Relaxed point defects in CuMg2AlTe4 (I-4)

Each is one defect in a periodic cell, named by the atoms that it adds and removes. Nearby atoms may have rearranged, and its site needn't be the most stable one. Unless it was free, the lattice is the bulk crystal's, which may come from another functional.

Ni in place of one Cu atom (Al6Cu5Mg12NiTe24, charge +1, atomic moments summing to 1.7 μB), relaxed in r2SCAN+rVV10:
48
Lattice="3.1261 -9.3782 -6.1563 3.1261 9.3782 -6.1563 9.3782 -3.1261 6.1563" pbc="T T T"
Al 6.286 -3.116 -9.243
Mg 9.418 -0.025 -9.196
Al 6.21 3.165 -9.185
Te 4.676 -4.502 -7.689
Te 7.811 -1.697 -7.655
Te 4.666 1.701 -7.66
Mg 6.275 -6.207 -6.186
Cu 9.367 -3.126 -6.164
Cu 9.369 3.113 -6.17
Ni 3.189 -9.311 -6.124
Mg 6.224 -0.005 -6.118
Mg 12.501 -0.004 -6.135
Mg 6.253 6.253 -6.116
Te 14.229 -4.67 -4.708
Te 10.774 -1.573 -4.659
Te 4.568 -7.777 -4.589
Te 7.968 -4.671 -4.639
Te 4.499 -1.58 -4.612
Te 7.959 1.575 -4.647
Te 4.53 4.668 -4.646
Al 9.388 -6.246 -3.085
Mg 6.251 -3.12 -3.078
Mg 12.496 -3.099 -3.101
Al 3.109 0.029 -3.076
Al 9.363 -0.005 -3.088
Mg 6.239 3.107 -3.082
Mg 12.455 3.085 -3.114
Al 9.358 6.182 -3.107
Te 10.956 -11.147 -1.519
Te 7.823 -7.659 -1.511
Te 4.698 -4.825 -1.502
Te 10.974 -4.832 -1.537
Te 1.495 -1.429 -1.517
Te 7.799 -1.412 -1.52
Te 4.686 1.404 -1.497
Te 10.942 1.392 -1.519
Te 7.778 4.828 -1.516
Cu 12.504 -6.242 -0.01
Mg 9.386 -3.125 -0.03
Cu 6.261 0.002 -0.007
Cu 12.498 0 -0.006
Mg 9.351 3.095 -0.035
Te 11.103 -7.797 1.499
Te 7.67 -4.712 1.474
Te 4.867 -1.547 1.522
Te 11.084 -1.549 1.501
Te 7.663 1.54 1.521
Mg 9.401 0.01 3.069

Ni in place of one Cu atom (Al6Cu5Mg12NiTe24, charge +3, atomic moments summing to 1.7 μB), loosely relaxed in r2SCAN+rVV10:
48
Lattice="3.1261 -9.3782 -6.1563 3.1261 9.3782 -6.1563 9.3782 -3.1261 6.1563" pbc="T T T"
Al 6.301 -3.109 -9.231
Al 6.196 3.123 -9.228
Te 4.669 -4.493 -7.697
Te 7.842 -1.696 -7.655
Te 4.645 1.709 -7.66
Mg 6.228 -6.246 -6.157
Cu 9.359 -3.14 -6.158
Cu 9.373 3.117 -6.166
Mg 6.235 0.001 -6.1
Mg 12.439 0.063 -6.111
Mg 6.325 6.182 -6.081
Te 4.462 -7.874 -4.677
Te 7.958 -4.684 -4.657
Te 14.264 -4.615 -4.665
Te 10.753 -1.572 -4.662
Te 4.497 -1.579 -4.628
Te 7.979 1.587 -4.646
Te 4.527 4.66 -4.642
Mg 6.257 -9.402 -3.098
Al 9.379 -6.251 -3.09
Mg 6.247 -3.129 -3.09
Mg 12.476 -3.087 -3.096
Al 3.136 0.019 -3.055
Al 9.369 0.002 -3.07
Mg 6.256 3.12 -3.077
Mg 12.487 3.112 -3.083
Al 9.385 6.223 -3.066
Te 7.768 -7.643 -1.56
Te 4.716 -4.882 -1.551
Te 10.913 -11.035 -1.477
Te 10.973 -4.841 -1.541
Te 1.613 -1.483 -1.471
Te 7.788 -1.412 -1.525
Te 4.714 1.414 -1.498
Te 10.964 1.404 -1.51
Te 7.789 4.847 -1.511
Cu 12.5 -6.241 -0.015
Mg 9.382 -3.13 0.01
Cu 6.264 -0.002 -0.008
Cu 12.493 -0.003 0.005
Mg 9.384 3.136 0.007
Te 11.097 -7.778 1.498
Te 7.658 -4.711 1.5
Te 11.103 -1.555 1.517
Te 4.89 -1.548 1.518
Te 7.668 1.552 1.5
Mg 9.398 0.026 3.061
Ni 9.378 -3.145 6.05

Ni in place of one Cu atom (Al6Cu5Mg12NiTe24, atomic moments summing to 0.9 μB), loosely relaxed in r2SCAN+rVV10:
48
Lattice="3.1261 -9.3782 -6.1563 3.1261 9.3782 -6.1563 9.3782 -3.1261 6.1563" pbc="T T T"
Ni 6.265 0.001 -12.269
Al 6.233 -3.12 -9.231
Mg 9.366 0.001 -9.231
Al 6.245 3.122 -9.217
Te 4.665 -4.539 -7.671
Te 7.81 -1.712 -7.666
Te 4.664 1.705 -7.669
Mg 6.255 -6.241 -6.162
Cu 9.373 -3.125 -6.162
Cu 9.363 3.12 -6.17
Mg 6.215 6.278 -6.152
Mg 6.231 -0.007 -6.148
Te 4.535 -7.805 -4.65
Te 14.199 -4.682 -4.652
Te 10.784 -1.574 -4.651
Te 7.966 -4.676 -4.638
Te 4.52 -1.581 -4.634
Te 7.953 1.57 -4.648
Te 4.519 4.685 -4.641
Al 9.373 -6.258 -3.076
Mg 6.241 -3.131 -3.076
Mg 12.492 -3.132 -3.082
Al 3.11 0.004 -3.08
Al 9.367 -0.004 -3.087
Mg 6.233 3.121 -3.086
Mg 12.483 3.114 -3.093
Al 9.377 6.228 -3.078
Te 10.99 -11.135 -1.509
Te 7.806 -7.678 -1.507
Te 4.678 -4.824 -1.499
Te 10.946 -4.844 -1.512
Te 1.497 -1.384 -1.526
Te 7.796 -1.415 -1.518
Te 4.69 1.408 -1.51
Te 10.937 1.407 -1.519
Te 7.788 4.829 -1.515
Mg 9.397 -9.401 -0.004
Cu 12.497 -6.257 0
Mg 9.372 -3.127 -0.006
Cu 6.245 -0.007 -0.001
Cu 12.5 0.006 -0.007
Mg 9.361 3.113 -0.001
Te 11.092 -7.813 1.518
Te 7.653 -4.709 1.493
Te 4.839 -1.556 1.524
Te 11.09 -1.549 1.5
Te 7.653 1.539 1.52
Mg 9.38 -0.009 3.075

Ni in place of one Cu atom (Al6Cu5Mg12NiTe24, charge +2, atomic moments summing to 0.9 μB), relaxed in r2SCAN+rVV10:
48
Lattice="3.1261 -9.3782 -6.1563 3.1261 9.3782 -6.1563 9.3782 -3.1261 6.1563" pbc="T T T"
Al 6.286 -3.114 -9.249
Mg 9.42 -0.017 -9.2
Al 6.214 3.174 -9.182
Te 4.668 -4.497 -7.7
Te 7.817 -1.695 -7.661
Te 4.661 1.705 -7.665
Mg 6.268 -6.204 -6.17
Cu 9.365 -3.127 -6.173
Cu 9.366 3.112 -6.171
Ni 3.204 -9.311 -6.126
Mg 6.226 -0.004 -6.104
Mg 12.502 -0.007 -6.134
Mg 6.251 6.255 -6.108
Te 14.24 -4.668 -4.717
Te 10.768 -1.577 -4.664
Te 4.562 -7.772 -4.582
Te 7.976 -4.667 -4.64
Te 4.494 -1.579 -4.613
Te 7.966 1.579 -4.648
Te 4.527 4.663 -4.649
Al 9.386 -6.253 -3.082
Mg 6.246 -3.126 -3.08
Mg 12.505 -3.101 -3.116
Al 3.1 0.02 -3.065
Al 9.363 -0.008 -3.087
Mg 6.235 3.104 -3.084
Mg 12.457 3.088 -3.123
Al 9.365 6.189 -3.098
Te 10.964 -11.152 -1.513
Te 7.818 -7.655 -1.511
Te 4.701 -4.824 -1.498
Te 10.982 -4.832 -1.545
Te 1.488 -1.438 -1.52
Te 7.793 -1.411 -1.522
Te 4.687 1.402 -1.497
Te 10.949 1.391 -1.525
Te 7.775 4.827 -1.521
Cu 12.502 -6.24 -0.012
Mg 9.386 -3.128 -0.008
Cu 6.257 -0.002 -0.007
Cu 12.497 -0.002 -0.009
Mg 9.356 3.099 -0.021
Te 11.101 -7.795 1.495
Te 7.658 -4.714 1.474
Te 4.869 -1.548 1.523
Te 11.091 -1.546 1.504
Te 7.664 1.538 1.517
Mg 9.392 0.003 3.072

Ni in place of one Cu atom (Al16Cu15Mg32NiTe64, charge -1), relaxed in r2SCAN+rVV10:
128
Lattice="0 -12.5042 -12.3125 -12.5042 0 -12.3125 12.5042 0 -12.3125" pbc="T T T"
Mg 3.075 -12.484 -33.881
Te -1.576 -10.781 -32.293
Cu 3.125 -9.371 -30.771
Te -4.542 -10.93 -29.268
Te 1.71 -10.937 -29.271
Te -1.72 -7.818 -29.269
Al 3.129 -12.501 -27.702
Mg -6.266 -9.385 -27.694
Mg -0.001 -9.372 -27.707
Te -7.815 -11.089 -26.14
Te -1.556 -11.091 -26.136
Te 4.701 -11.093 -26.131
Te -4.702 -7.662 -26.139
Te 1.547 -7.657 -26.134
Te -1.563 -4.832 -26.136
Cu 6.265 -12.5 -24.62
Mg -9.42 -9.421 -24.597
Mg -3.133 -9.375 -24.623
Mg 3.126 -9.372 -24.629
Cu -0.004 -6.236 -24.624
Cu 6.247 -6.248 -24.62
Mg -3.101 -3.09 -24.596
Te -11.15 -11.012 -23.166
Te -1.369 -1.5 -23.167
Te -4.849 -10.948 -23.114
Te 1.411 -10.945 -23.112
Te 7.672 -10.941 -23.109
Te -7.672 -7.816 -23.122
Te -1.413 -7.804 -23.117
Te 4.839 -7.809 -23.108
Te -4.844 -4.694 -23.121
Te 1.411 -4.688 -23.108
Al -12.466 -9.41 -21.571
Mg 3.116 -6.24 -21.555
Al -0.045 -3.095 -21.573
Mg -3.084 -0.014 -21.577
Mg -3.135 -12.501 -21.542
Al -6.267 -9.38 -21.542
Al -0.005 -9.373 -21.541
Al 6.26 -9.382 -21.547
Mg -9.379 -6.257 -21.546
Mg -3.132 -6.247 -21.546
Al -6.245 -3.125 -21.542
Al 6.237 -3.118 -21.547
Te -7.842 -10.794 -19.979
Te -1.575 -10.789 -19.976
Te 4.679 -10.786 -19.978
Te -10.931 -7.956 -19.971
Te -4.685 -7.965 -19.984
Te 1.575 -7.965 -19.98
Te 7.82 -7.96 -19.977
Te -7.827 -4.537 -19.983
Te -1.582 -4.547 -19.972
Te 4.676 -4.54 -19.976
Te -4.671 -1.707 -19.987
Te 1.567 -1.725 -19.981
Mg -6.258 -12.497 -18.469
Cu -3.132 -9.375 -18.469
Cu 3.124 -9.379 -18.461
Cu 9.376 -9.376 -18.472
Mg -6.255 -6.25 -18.469
Mg -0.01 -6.258 -18.466
Mg 6.248 -6.25 -18.469
Cu -3.133 -3.127 -18.464
Cu 3.12 -3.127 -18.47
Cu 9.375 -3.12 -18.455
Mg -0.003 -0.001 -18.491
Te -4.547 -10.931 -16.958
Te 1.719 -10.938 -16.955
Te 4.54 -7.82 -16.958
Te 1.713 -4.688 -16.956
Te 7.957 -4.683 -16.956
Te -7.965 -1.569 -16.964
Te -1.716 -1.567 -16.958
Te 4.536 -1.573 -16.956
Te -7.968 -7.814 -16.946
Te -1.709 -7.835 -16.947
Te -10.805 -4.667 -16.946
Te -4.542 -4.684 -16.95
Mg -6.249 -9.373 -15.386
Mg -0.021 -9.427 -15.357
Al -3.127 -6.263 -15.387
Al 3.116 -6.265 -15.383
Al -9.384 -6.237 -15.385
Al 9.38 -6.242 -15.384
Mg -12.494 -3.08 -15.353
Mg -6.263 -3.126 -15.39
Mg -0.004 -3.13 -15.394
Mg 6.256 -3.119 -15.38
Al -9.415 -0.041 -15.354
Al -3.134 -0.002 -15.39
Al -3.101 -12.462 -15.347
Te -1.497 -11.14 -13.761
Te -4.701 -7.662 -13.813
Te 1.552 -7.675 -13.825
Te -7.813 -4.833 -13.812
Te -1.551 -4.846 -13.823
Te 4.693 -4.843 -13.826
Te -11.022 -1.356 -13.764
Te -4.707 -1.408 -13.818
Te 1.553 -1.412 -13.823
Te 7.802 -1.416 -13.825
Mg -3.091 -9.404 -12.338
Cu 0.001 -6.266 -12.311
Cu 6.246 -6.255 -12.313
Mg -9.421 -3.084 -12.341
Mg -3.131 -3.13 -12.318
Mg 3.13 -3.127 -12.309
Cu -6.272 0 -12.309
Cu -0.002 0 -12.31
Ni 12.494 0 -12.303
Te -1.416 -7.811 -10.792
Te -4.844 -4.691 -10.795
Te 1.409 -4.697 -10.804
Te -7.68 -1.553 -10.793
Te -1.416 -1.558 -10.799
Te 4.844 -1.552 -10.8
Mg -3.123 -6.257 -9.238
Al 0 -3.13 -9.228
Mg 3.129 -0.001 -9.229
Te -1.581 -4.533 -7.663
Te -4.685 -1.716 -7.664
Te 1.569 -1.712 -7.664
Mg 0.002 -6.246 -6.154
Cu 3.123 -3.129 -6.156
Mg 6.253 -0.006 -6.16
Mg -0.006 -0.002 -6.136
Te -1.727 -1.562 -4.631
